Relaxed structures from a DFT study of gaseous InH2(SMe); name: dihydrido(methanethiolato)indium

They can include metastable forms and fragments. An ion may have rearranged or come apart. Learned potentials proposed many of the starting structures.

The neutral form of InH2(SMe) (1 C, 5 H, 1 In and 1 S atoms, singlet), relaxed in ωB97X-D3(BJ):
8
pbc="F F F"
In -1.75 -0.385 -0.409
H -3.001 -1.505 -0.716
H -1.824 1.327 -0.393
C 1.386 0.233 0.323
S 0.386 -1.266 0.055
H 1.777 0.223 1.34
H 0.804 1.142 0.177
H 2.221 0.231 -0.378

The cation of InH2(SMe) (1 C, 5 H, 1 In and 1 S atoms, charge +1, doublet), relaxed in ωB97X-D3(BJ):
8
pbc="F F F"
In -2.04 -0.355 -0.091
H -2.921 -1.752 -0.35
H -1.828 1.296 0.111
C 1.416 0.293 0.082
S 0.449 -1.201 0.096
H 2.248 0.171 0.778
H 0.829 1.182 0.3
H 1.846 0.367 -0.926

The anion of InH2(SMe) (1 C, 5 H, 1 In and 1 S atoms, charge -1, doublet), relaxed in ωB97X-D3(BJ):
8
pbc="F F F"
In -1.86 0.122 0.296
H -3.297 -0.542 -0.516
H -1.432 1.783 -0.206
C 1.414 -0.191 0.13
S 0.077 -1.27 -0.459
H 1.428 -0.139 1.222
H 1.295 0.823 -0.259
H 2.375 -0.586 -0.209

The neutral form of InH(SMe) (1 C, 4 H, 1 In and 1 S atoms, doublet), relaxed in ωB97X-D3(BJ):
7
pbc="F F F"
In 1.445 -1.4 -0.595
H 1.662 -2.967 -1.342
C -0.592 0.998 0.45
S -0.796 -0.621 -0.356
H -0.097 0.9 1.415
H -0.031 1.685 -0.181
H -1.591 1.405 0.609

The cation of InH(SMe) (1 C, 4 H, 1 In and 1 S atoms, charge +1, singlet), relaxed in ωB97X-D3(BJ):
7
pbc="F F F"
In 1.113 -1.61 -0.536
H 2.505 -2.163 -1.247
C -0.689 0.907 0.333
S -0.807 -0.92 0.457
H 0.166 1.29 0.885
H -0.683 1.238 -0.703
H -1.604 1.258 0.81

The anion of InH(SMe) (1 C, 4 H, 1 In and 1 S atoms, charge -1, singlet), relaxed in ωB97X-D3(BJ):
7
pbc="F F F"
In 1.417 -1.692 -0.384
H 0.657 -3.202 -1.187
C -0.383 1.094 0.369
S -0.82 -0.499 -0.388
H 0.682 1.122 0.618
H -0.598 1.92 -0.315
H -0.955 1.256 1.287
